Relaxed structures from a DFT study of these cases:
- tetrakis(dimethylamido)hafnium adsorbed on a full inhibitor layer of diethyl sulfide (bound by Et2S → C2H5S* + C2H5*; 2.5 per nm²) on bare Ru(0001)
- the reaction Hf(NMe2)4 → C8H23HfN4* + H* (by C-H scission; Hf(NMe2)4 = tetrakis(dimethylamido)hafnium) at a full inhibitor layer of diethyl sulfide (bound by Et2S → C2H5S* + C2H5*; 2.5 per nm²) on bare Ru(0001)
- the reaction Hf(NMe2)4 → Hf(NMe2)3* + NMe2* (Hf(NMe2)4 = tetrakis(dimethylamido)hafnium) at a full inhibitor layer of diethyl sulfide (bound by Et2S → C2H5S* + C2H5*; 2.5 per nm²) on bare Ru(0001)
- the reaction [C2H5S]* + Hf(NMe2)4 → NMe2* + [C2H5S]Hf(NMe2)3 (Hf(NMe2)4 = tetrakis(dimethylamido)hafnium) at a full inhibitor layer of diethyl sulfide (bound by Et2S → C2H5S* + C2H5*; 2.5 per nm²) on bare Ru(0001)
- tetrakis(dimethylamido)hafnium adsorbed on a full inhibitor layer of diethyl sulfide (bound by Et2S → C2H5S* + C2H5*; 2.5 per nm²), less one molecule per cell, on bare Ru(0001)
- the reaction Hf(NMe2)4 → Hf(NMe2)3* + NMe2* (Hf(NMe2)4 = tetrakis(dimethylamido)hafnium) at a full inhibitor layer of diethyl sulfide (bound by Et2S → C2H5S* + C2H5*; 2.5 per nm²), less one molecule per cell, on bare Ru(0001)
- the reaction Hf(NMe2)4 → C8H23HfN4* + H* (by C-H scission; Hf(NMe2)4 = tetrakis(dimethylamido)hafnium) at a full inhibitor layer of diethyl sulfide (bound by Et2S → C2H5S* + C2H5*; 2.5 per nm²), less one molecule per cell, on bare Ru(0001)
- the reaction [C2H5S]* + Hf(NMe2)4 → NMe2* + [C2H5S]Hf(NMe2)3 (Hf(NMe2)4 = tetrakis(dimethylamido)hafnium) at a full inhibitor layer of diethyl sulfide (bound by Et2S → C2H5S* + C2H5*; 2.5 per nm²), less one molecule per cell, on bare Ru(0001)

They can include metastable forms and reference structures, such as a clean host or a free molecule. Learned potentials proposed many of the starting structures, and made any amorphous part.

A slab (C24H64HfN4Ru100S4), relaxed in r2SCAN+rVV10 with the first 50 atoms held:
197
Lattice="13.485 0 0 -6.7425 11.6784 0 0 0 30" pbc="T T F"
Ru 0 1.557 6
Ru 2.697 1.557 6
Ru 5.394 1.557 6
Ru 8.091 1.557 6
Ru 10.788 1.557 6
Ru -1.349 3.893 6
Ru 1.348 3.893 6
Ru 4.045 3.893 6
Ru 6.742 3.893 6
Ru 9.439 3.893 6
Ru -2.697 6.229 6
Ru 0 6.229 6
Ru 2.697 6.229 6
Ru 5.394 6.229 6
Ru 8.091 6.229 6
Ru -4.046 8.564 6
Ru -1.349 8.564 6
Ru 1.348 8.564 6
Ru 4.045 8.564 6
Ru 6.742 8.564 6
Ru -5.394 10.9 6
Ru -2.697 10.9 6
Ru 0 10.9 6
Ru 2.697 10.9 6
Ru 5.394 10.9 6
Ru 1.348 0.779 8.126
Ru 4.045 0.779 8.126
Ru 6.742 0.779 8.126
Ru 9.439 0.779 8.126
Ru 12.136 0.779 8.126
Ru 0 3.114 8.126
Ru 2.697 3.114 8.126
Ru 5.394 3.114 8.126
Ru 8.091 3.114 8.126
Ru 10.788 3.114 8.126
Ru -1.349 5.45 8.126
Ru 1.348 5.45 8.126
Ru 4.045 5.45 8.126
Ru 6.742 5.45 8.126
Ru 9.439 5.45 8.126
Ru -2.697 7.786 8.126
Ru 0 7.786 8.126
Ru 2.697 7.786 8.126
Ru 5.394 7.786 8.126
Ru 8.091 7.786 8.126
Ru -4.046 10.121 8.126
Ru -1.349 10.121 8.126
Ru 1.348 10.121 8.126
Ru 4.045 10.121 8.126
Ru 6.742 10.121 8.126
Ru 2.689 1.549 10.249
Ru 0 1.55 10.229
Ru 10.785 1.555 10.243
Ru 1.335 3.895 10.249
Ru 4.05 3.903 10.222
Ru 0.002 6.233 10.205
Ru 2.698 6.23 10.243
Ru 5.398 6.219 10.248
Ru 6.743 8.546 10.238
Ru -4.045 8.565 10.234
Ru -1.344 8.551 10.248
Ru 4.042 8.561 10.231
Ru -5.384 10.907 10.248
Ru -2.698 10.893 10.243
Ru -0.006 10.894 10.246
Ru 5.386 10.907 10.241
Ru 5.388 1.563 10.251
Ru 8.1 1.552 10.26
Ru -1.345 3.921 10.278
Ru 6.736 3.896 10.263
Ru 9.426 3.876 10.251
Ru -2.675 6.216 10.272
Ru 8.079 6.211 10.261
Ru 1.333 8.568 10.274
Ru 2.701 10.923 10.251
Ru 4.031 0.739 12.295
Ru 1.362 0.758 12.327
Ru 6.717 0.775 12.27
Ru 12.111 0.752 12.31
Ru 0.004 3.092 12.312
Ru 2.714 3.127 12.284
Ru 5.377 3.135 12.298
Ru 8.074 3.096 12.299
Ru 10.757 3.084 12.278
Ru 3.991 5.35 12.346
Ru 1.352 5.437 12.303
Ru 9.457 5.41 12.279
Ru -2.696 7.812 12.308
Ru -0.011 7.838 12.349
Ru 2.693 7.78 12.314
Ru 5.407 7.807 12.336
Ru 8.076 7.783 12.293
Ru -4.062 10.127 12.325
Ru 1.355 10.135 12.3
Ru 4.055 10.132 12.295
Ru 6.745 10.106 12.251
Ru -1.323 10.194 12.322
Ru 9.404 0.748 12.37
Ru 6.809 5.425 12.44
Ru -1.441 5.425 12.541
H 5.364 6.183 13.201
S -0.014 1.506 14.007
S 0.13 6.286 14.014
S -4.12 8.567 14.027
S 4.053 8.605 14.013
H 3.118 3.19 14.149
C 3.916 4.021 14.059
C -1.4 11.564 14.066
H 4.383 0.49 14.228
H 9.654 5.194 14.177
H 6.131 0.662 14.264
H 7.33 2.825 14.317
H 4.882 3.449 14.259
C -2.698 5.13 14.265
C 8.891 0.116 14.368
H 10.734 2.922 14.397
H 1.76 10.738 14.374
H 8.048 0.705 14.735
C 7.091 5.591 14.674
H 8.12 5.955 14.75
H -2.502 5.983 14.919
C 11.08 3.818 14.966
H 6.439 6.417 14.975
H -1.334 3.686 15.093
H -1.958 9.705 15.062
H 4.186 11.394 15.055
H 8.735 3.518 15.197
H 2.707 5.353 15.242
C -1.324 10.573 15.234
C 7.666 3.315 15.278
C 3.676 4.858 15.317
H -0.3 10.212 15.334
C 10.022 0.221 15.391
H 4.437 5.631 15.423
H 7.109 9.823 15.375
H 10.281 1.27 15.547
N 6.872 4.479 15.549
H -4.964 10.815 15.743
C -4.592 8.701 15.817
C 0.048 1.502 15.854
H 2.185 1.774 15.942
H 10.587 3.729 15.944
C -0.036 6.149 15.861
C 4.118 8.611 15.859
H 1.265 3.278 15.981
H -0.599 5.235 16.046
H -1.676 7.547 16.013
H 2.131 9.451 15.982
C -5.491 9.898 16.016
H 0.043 0.453 16.148
H 7.539 2.54 16.052
H 8.397 7.758 16.057
H 4.701 9.493 16.129
H -0.881 1.959 16.195
H 3.687 4.236 16.225
H 0.978 6.003 16.236
H 2.204 7.705 16.203
H 4.666 7.714 16.157
H -1.622 11.035 16.182
C 1.278 2.243 16.332
H -0.098 8.257 16.324
H 5.338 1.719 16.395
C 2.714 8.642 16.422
H -3.664 8.778 16.388
H 2.986 11.493 16.369
C -0.702 7.363 16.47
H 9.126 5.643 16.855
H 7.669 9.965 17.06
H 1.328 2.245 17.424
H 4.009 1.388 17.512
C 5.084 1.62 17.454
Hf 6.418 4.471 17.538
H -0.846 7.21 17.544
H 2.735 8.787 17.506
H 5.625 0.748 17.853
H 10.272 4.788 17.898
C 9.332 5.365 17.894
N 5.41 2.827 18.177
N 5.426 6.129 18.215
H 5.564 8.245 18.241
H 3.435 6.858 18.261
H 7.11 7.384 18.255
H 3.601 5.109 18.441
N 8.236 4.607 18.456
H 9.528 6.293 18.458
C 6.081 7.352 18.625
C 4.06 6.068 18.697
C 4.999 2.756 19.564
H 3.914 2.596 19.657
H 6.119 7.449 19.722
H 9.431 3.466 19.777
C 8.549 4.124 19.782
H 4.009 6.182 19.792
H 5.5 1.936 20.101
H 5.235 3.688 20.089
H 7.716 3.549 20.195
H 8.765 4.95 20.479

A slab (C16H40Ru100S4), relaxed in r2SCAN+rVV10 with the first 50 atoms held:
160
Lattice="13.485 0 0 -6.7425 11.6784 0 0 0 25" pbc="T T F"
Ru 0 1.557 6
Ru 2.697 1.557 6
Ru 5.394 1.557 6
Ru 8.091 1.557 6
Ru 10.788 1.557 6
Ru -1.349 3.893 6
Ru 1.348 3.893 6
Ru 4.045 3.893 6
Ru 6.742 3.893 6
Ru 9.439 3.893 6
Ru -2.697 6.229 6
Ru 0 6.229 6
Ru 2.697 6.229 6
Ru 5.394 6.229 6
Ru 8.091 6.229 6
Ru -4.046 8.564 6
Ru -1.349 8.564 6
Ru 1.348 8.564 6
Ru 4.045 8.564 6
Ru 6.742 8.564 6
Ru -5.394 10.9 6
Ru -2.697 10.9 6
Ru 0 10.9 6
Ru 2.697 10.9 6
Ru 5.394 10.9 6
Ru 1.348 0.779 8.126
Ru 4.045 0.779 8.126
Ru 6.742 0.779 8.126
Ru 9.439 0.779 8.126
Ru 12.136 0.779 8.126
Ru 0 3.114 8.126
Ru 2.697 3.114 8.126
Ru 5.394 3.114 8.126
Ru 8.091 3.114 8.126
Ru 10.788 3.114 8.126
Ru -1.349 5.45 8.126
Ru 1.348 5.45 8.126
Ru 4.045 5.45 8.126
Ru 6.742 5.45 8.126
Ru 9.439 5.45 8.126
Ru -2.697 7.786 8.126
Ru 0 7.786 8.126
Ru 2.697 7.786 8.126
Ru 5.394 7.786 8.126
Ru 8.091 7.786 8.126
Ru -4.046 10.121 8.126
Ru -1.349 10.121 8.126
Ru 1.348 10.121 8.126
Ru 4.045 10.121 8.126
Ru 6.742 10.121 8.126
Ru -0.001 1.552 10.233
Ru 5.39 1.567 10.248
Ru 10.784 1.552 10.249
Ru 4.045 3.903 10.223
Ru 9.424 3.881 10.244
Ru 0.001 6.231 10.208
Ru 2.701 6.23 10.244
Ru 5.393 6.218 10.235
Ru 8.079 6.222 10.241
Ru 6.744 8.549 10.25
Ru -4.046 8.565 10.234
Ru -1.341 8.551 10.249
Ru 4.047 8.562 10.233
Ru -2.696 10.891 10.248
Ru -0.006 10.894 10.248
Ru 2.692 1.555 10.261
Ru 8.1 1.56 10.253
Ru -1.349 3.922 10.283
Ru 1.339 3.896 10.257
Ru 6.746 3.886 10.252
Ru -2.679 6.219 10.27
Ru 1.336 8.566 10.278
Ru -5.383 10.906 10.255
Ru 2.701 10.918 10.256
Ru 5.382 10.905 10.252
Ru 4.035 0.741 12.295
Ru 1.358 0.766 12.332
Ru 6.722 0.787 12.277
Ru 12.11 0.753 12.318
Ru 0.004 3.104 12.318
Ru 2.717 3.141 12.299
Ru 8.057 3.113 12.282
Ru 10.735 3.094 12.286
Ru 5.405 3.152 12.317
Ru 1.356 5.438 12.309
Ru 4.046 5.37 12.329
Ru 6.754 5.449 12.285
Ru 9.42 5.413 12.297
Ru 5.431 7.736 12.325
Ru -2.694 7.817 12.31
Ru 2.706 7.771 12.32
Ru 8.056 7.755 12.321
Ru -4.063 10.134 12.33
Ru 1.351 10.125 12.301
Ru 4.058 10.127 12.311
Ru 6.743 10.11 12.26
Ru -1.318 10.198 12.338
Ru 9.409 0.742 12.368
Ru -0.009 7.843 12.361
Ru -1.474 5.406 12.55
S -0.015 1.535 14.015
C 4.063 4.011 14.042
S 0.106 6.252 13.999
S 4.105 8.545 14.003
S -4.114 8.567 14.015
C -1.359 11.571 14.053
H 4.437 0.531 14.2
H 6.196 0.673 14.203
H 3.167 3.314 14.202
H 4.949 3.29 14.202
C -2.839 5.146 14.231
H 9.506 5.387 14.151
H 10.403 2.93 14.315
C 8.966 0.196 14.409
H 1.731 10.867 14.436
H 8.198 0.887 14.773
C 10.709 3.806 14.941
H -2.564 5.959 14.908
H 4.208 11.238 15.059
H -1.769 3.59 15.294
C 4.093 4.901 15.29
H 5.025 5.468 15.31
H 3.266 5.613 15.265
H -2.081 9.946 15.3
H -0.336 10.168 15.34
C -1.29 10.696 15.309
C 10.128 0.192 15.399
H 7.067 9.71 15.37
H 10.534 1.197 15.515
H 10.007 3.753 15.785
C -0.035 6.076 15.838
C -4.614 8.616 15.8
H -5.034 10.72 15.787
C 0.131 1.532 15.857
H 2.286 1.611 15.864
H 1.503 3.191 15.941
C 4.191 8.495 15.853
H -0.625 5.173 16.002
H -1.63 7.519 16.02
H 8.401 7.651 15.996
C -5.544 9.785 16.026
H 2.244 7.622 16.076
H 4.759 7.596 16.096
H 4.765 9.374 16.149
H 0.038 0.488 16.157
H -0.736 2.075 16.236
H 4.023 4.311 16.214
H 0.98 5.891 16.194
H 2.248 9.381 16.165
H -1.384 11.296 16.224
C 1.44 2.157 16.287
H -0.03 8.179 16.315
C 2.8 8.483 16.445
H -3.697 8.699 16.388
H 3.065 11.531 16.395
C -0.659 7.303 16.468
H 7.602 9.816 17.066
H 1.527 2.149 17.377
H -0.792 7.152 17.543
H 2.847 8.431 17.537

A slab (C16H40Ru100S4), relaxed in r2SCAN+rVV10 with the first 50 atoms held:
160
Lattice="13.485 0 0 -6.7425 11.6784 0 0 0 25" pbc="T T F"
Ru 0 1.557 6
Ru 2.697 1.557 6
Ru 5.394 1.557 6
Ru 8.091 1.557 6
Ru 10.788 1.557 6
Ru -1.349 3.893 6
Ru 1.348 3.893 6
Ru 4.045 3.893 6
Ru 6.742 3.893 6
Ru 9.439 3.893 6
Ru -2.697 6.229 6
Ru 0 6.229 6
Ru 2.697 6.229 6
Ru 5.394 6.229 6
Ru 8.091 6.229 6
Ru -4.046 8.564 6
Ru -1.349 8.564 6
Ru 1.348 8.564 6
Ru 4.045 8.564 6
Ru 6.742 8.564 6
Ru -5.394 10.9 6
Ru -2.697 10.9 6
Ru 0 10.9 6
Ru 2.697 10.9 6
Ru 5.394 10.9 6
Ru 1.348 0.779 8.126
Ru 4.045 0.779 8.126
Ru 6.742 0.779 8.126
Ru 9.439 0.779 8.126
Ru 12.136 0.779 8.126
Ru 0 3.114 8.126
Ru 2.697 3.114 8.126
Ru 5.394 3.114 8.126
Ru 8.091 3.114 8.126
Ru 10.788 3.114 8.126
Ru -1.349 5.45 8.126
Ru 1.348 5.45 8.126
Ru 4.045 5.45 8.126
Ru 6.742 5.45 8.126
Ru 9.439 5.45 8.126
Ru -2.697 7.786 8.126
Ru 0 7.786 8.126
Ru 2.697 7.786 8.126
Ru 5.394 7.786 8.126
Ru 8.091 7.786 8.126
Ru -4.046 10.121 8.126
Ru -1.349 10.121 8.126
Ru 1.348 10.121 8.126
Ru 4.045 10.121 8.126
Ru 6.742 10.121 8.126
Ru 2.689 1.556 10.231
Ru 1.353 3.889 10.249
Ru 4.038 3.882 10.235
Ru 9.433 3.904 10.226
Ru -2.695 6.229 10.247
Ru 0.007 6.224 10.227
Ru 5.412 6.223 10.242
Ru 8.091 6.232 10.221
Ru -4.042 8.56 10.234
Ru -1.347 8.569 10.239
Ru 4.053 8.557 10.231
Ru -5.395 10.9 10.248
Ru -0.011 10.905 10.248
Ru 5.39 10.906 10.248
Ru 0 1.545 10.278
Ru 5.396 1.554 10.266
Ru 8.09 1.563 10.257
Ru 10.777 1.553 10.263
Ru -1.345 3.891 10.257
Ru 6.756 3.902 10.26
Ru 2.692 6.219 10.256
Ru 1.345 8.561 10.259
Ru 6.747 8.552 10.253
Ru -2.698 10.894 10.261
Ru 2.695 10.917 10.252
Ru 4.043 0.774 12.31
Ru 6.747 0.75 12.328
Ru 12.116 0.793 12.331
Ru -0.018 3.093 12.282
Ru 2.677 3.132 12.319
Ru 5.434 3.126 12.287
Ru 8.121 3.121 12.319
Ru 10.797 3.144 12.3
Ru -1.353 5.44 12.321
Ru 1.366 5.431 12.333
Ru 4.054 5.407 12.28
Ru 6.67 5.419 12.347
Ru 9.432 5.389 12.312
Ru 8.069 7.744 12.326
Ru -2.692 7.786 12.314
Ru 0.002 7.797 12.32
Ru 2.695 7.77 12.304
Ru 5.434 7.771 12.318
Ru -4.053 10.104 12.324
Ru 1.338 10.126 12.288
Ru 4.053 10.097 12.286
Ru 6.748 10.15 12.275
Ru 1.308 0.743 12.356
Ru 9.512 0.759 12.363
Ru -1.277 10.175 12.352
S 2.616 1.606 14.028
C 9.52 4.125 14.028
S 0.049 6.237 14.022
S -4.053 8.535 14.014
S 4.088 8.524 14.006
H 10.41 3.403 14.148
C 5.478 4.761 14.051
H 4.39 5.139 14.148
H 6.561 0.512 14.227
H 8.63 3.439 14.24
H 5.334 3.639 14.217
C -0.514 11.085 14.194
C 10.411 0.527 14.338
H 11.527 0.719 14.362
H 1.505 10.163 14.415
H 3.6 11.136 14.545
H -1.443 11.166 14.763
C 0.546 10.301 14.964
H -2.867 5.564 15.182
H 0.193 9.296 15.199
C 9.669 5.032 15.255
C 6.13 5.251 15.349
H 8.874 5.776 15.281
H 6.365 6.316 15.287
H 8.733 1.349 15.475
C 9.821 1.263 15.546
H 7.058 4.709 15.53
H 6.498 8.886 15.503
H 5.726 10.467 15.559
H 10.222 2.267 15.671
H 1.125 2.385 15.699
H 3.058 3.987 15.704
C 2.158 2.036 15.77
C 0.546 6.269 15.804
H 1.412 6.937 15.823
C 4.38 8.795 15.811
C -3.993 8.591 15.864
H -3.55 10.699 15.923
H 0.844 10.81 15.891
H 0.879 5.254 16.03
C 5.721 9.469 16.003
H -2.13 9.66 16.042
H 9.648 4.463 16.195
H 5.473 5.085 16.213
H -3.575 7.634 16.178
H 8.454 8.651 16.192
H 3.543 9.398 16.174
H 2.183 1.104 16.34
H 4.125 2.728 16.343
C 3.093 3.088 16.326
H 4.338 7.807 16.272
C -3.171 9.765 16.346
H -0.982 7.683 16.381
H 10.051 0.715 16.469
H -1.382 5.999 16.739
C -0.572 6.728 16.715
H 5.963 9.553 17.067
H 2.805 3.354 17.347
H -3.206 9.829 17.437
H -0.2 6.855 17.735

A slab (C24H64HfN4Ru100S4), relaxed in r2SCAN+rVV10 with the first 50 atoms held:
197
Lattice="13.485 0 0 -6.7425 11.6784 0 0 0 30" pbc="T T F"
Ru 0 1.557 6
Ru 2.697 1.557 6
Ru 5.394 1.557 6
Ru 8.091 1.557 6
Ru 10.788 1.557 6
Ru -1.349 3.893 6
Ru 1.348 3.893 6
Ru 4.045 3.893 6
Ru 6.742 3.893 6
Ru 9.439 3.893 6
Ru -2.697 6.229 6
Ru 0 6.229 6
Ru 2.697 6.229 6
Ru 5.394 6.229 6
Ru 8.091 6.229 6
Ru -4.046 8.564 6
Ru -1.349 8.564 6
Ru 1.348 8.564 6
Ru 4.045 8.564 6
Ru 6.742 8.564 6
Ru -5.394 10.9 6
Ru -2.697 10.9 6
Ru 0 10.9 6
Ru 2.697 10.9 6
Ru 5.394 10.9 6
Ru 1.348 0.779 8.126
Ru 4.045 0.779 8.126
Ru 6.742 0.779 8.126
Ru 9.439 0.779 8.126
Ru 12.136 0.779 8.126
Ru 0 3.114 8.126
Ru 2.697 3.114 8.126
Ru 5.394 3.114 8.126
Ru 8.091 3.114 8.126
Ru 10.788 3.114 8.126
Ru -1.349 5.45 8.126
Ru 1.348 5.45 8.126
Ru 4.045 5.45 8.126
Ru 6.742 5.45 8.126
Ru 9.439 5.45 8.126
Ru -2.697 7.786 8.126
Ru 0 7.786 8.126
Ru 2.697 7.786 8.126
Ru 5.394 7.786 8.126
Ru 8.091 7.786 8.126
Ru -4.046 10.121 8.126
Ru -1.349 10.121 8.126
Ru 1.348 10.121 8.126
Ru 4.045 10.121 8.126
Ru 6.742 10.121 8.126
Ru 2.702 1.555 10.246
Ru 5.385 1.57 10.248
Ru 10.797 1.558 10.244
Ru 1.353 3.897 10.237
Ru 4.069 3.894 10.242
Ru 6.741 3.886 10.24
Ru 0 6.23 10.233
Ru 2.705 6.228 10.237
Ru 8.094 6.222 10.246
Ru -4.049 8.559 10.234
Ru 4.046 8.556 10.242
Ru 6.743 8.554 10.241
Ru -5.398 10.897 10.242
Ru -0.011 10.893 10.245
Ru 2.703 10.907 10.243
Ru -0.009 1.548 10.255
Ru 8.095 1.567 10.263
Ru -1.363 3.894 10.258
Ru 9.442 3.901 10.257
Ru -2.707 6.233 10.262
Ru 5.402 6.23 10.252
Ru -1.353 8.568 10.268
Ru 1.33 8.566 10.265
Ru -2.694 10.891 10.256
Ru 5.384 10.91 10.257
Ru 1.356 0.779 12.322
Ru 4.038 0.767 12.282
Ru 6.724 0.805 12.266
Ru 9.398 0.756 12.331
Ru -0.015 3.106 12.309
Ru 2.705 3.127 12.303
Ru 8.092 3.124 12.283
Ru 10.759 3.1 12.287
Ru -1.358 5.428 12.324
Ru 4.046 5.428 12.274
Ru 1.37 5.461 12.296
Ru 6.726 5.455 12.283
Ru -2.718 7.793 12.332
Ru 0.004 7.802 12.333
Ru 2.721 7.786 12.309
Ru 8.043 7.753 12.321
Ru 4.061 10.122 12.281
Ru 6.736 10.134 12.264
Ru -4.059 10.159 12.322
Ru 1.354 10.169 12.297
Ru 12.122 0.76 12.387
Ru 5.389 3.128 12.395
Ru 9.444 5.395 12.371
Ru 5.394 7.776 12.351
Ru -1.328 10.156 12.357
S 1.402 2.339 14.043
S 0.054 6.145 14.036
S -4.171 8.578 14.029
S 4.012 8.251 14.189
H 1.529 10.583 14.227
C 2.06 11.593 14.227
N 12.165 0.696 14.46
C 5.122 3.193 14.542
C 9.31 5.024 14.502
C -1.359 10.496 14.494
H 7.124 1.282 14.609
H 11.378 2.628 14.737
H 4.118 3.591 14.73
H 9.111 3.953 14.671
H 6.222 10.446 14.728
H -2.426 10.535 14.72
H 3.009 11.313 14.707
H -0.979 11.498 14.706
H 8.379 5.538 14.762
H 5.105 2.152 14.886
H 6.236 5.01 14.973
H 4.104 6.002 15.046
C 7.983 0.837 15.13
H -2.72 6.482 15.197
H 0.36 9.32 15.191
C 11.558 1.679 15.26
H 7.136 3.539 15.286
C 6.142 3.981 15.344
H -2.184 4.825 15.344
H -1.178 8.507 15.314
C 5.707 11.259 15.26
H 3.542 0.888 15.398
C -3.06 5.472 15.433
C -0.698 9.481 15.415
H 8.582 1.692 15.453
C 4.037 6.977 15.538
H 10.534 1.374 15.639
H 1.585 5.338 15.676
C 0.506 5.492 15.724
H 4.77 10.726 15.661
H -4.647 11.604 15.658
C 1.787 2.053 15.831
H 0.021 4.513 15.769
C -4.782 8.435 15.783
H 7.794 9.041 15.797
H 6.139 7.159 15.916
H 8.42 7.386 15.892
H 7.584 0.336 16.025
C 2.634 0.814 15.997
H 3.071 7.044 16.044
H 6.353 11.533 16.14
H 12.196 1.939 16.153
H 2.3 2.955 16.173
H 0.827 1.975 16.351
H 5.867 4.044 16.409
H 10.101 5.463 16.486
C 5.201 7.231 16.47
H -0.775 9.787 16.472
H -3.434 9.881 16.675
H 2.249 10.436 16.696
H 0.587 7.374 16.784
H -2.907 8.207 16.83
C -3.779 8.859 16.834
C 0.1 6.401 16.863
H -0.978 6.566 16.872
H 5.139 8.234 16.905
H 2.932 0.685 17.043
H 9.163 3.332 17.146
H 2.622 8.77 17.111
H 5.225 6.498 17.281
H 10.906 3.199 17.404
C 2.483 9.77 17.536
Hf 11.161 0.257 17.565
H 0.384 5.949 17.818
H -4.24 8.801 17.826
C 9.931 2.987 17.853
H 6.762 10.407 18.133
N 9.775 1.576 18.166
H 7.668 1.661 18.178
H 1.603 9.745 18.193
N 3.673 10.215 18.248
H -5.5 11.664 18.372
N 12.729 0.591 18.769
C 8.501 1.333 18.816
H 9.851 3.603 18.759
C -6.447 11.266 18.759
H 8.372 0.274 19.035
H 4.153 8.321 19.042
H 0.463 2.221 19.329
C 4.001 9.359 19.365
C -0.452 1.7 19.646
H -1.272 2.418 19.647
H 8.431 1.89 19.76
H -6.265 10.876 19.77
H 4.908 9.706 19.86
H 3.188 9.356 20.105
H -0.296 1.359 20.678
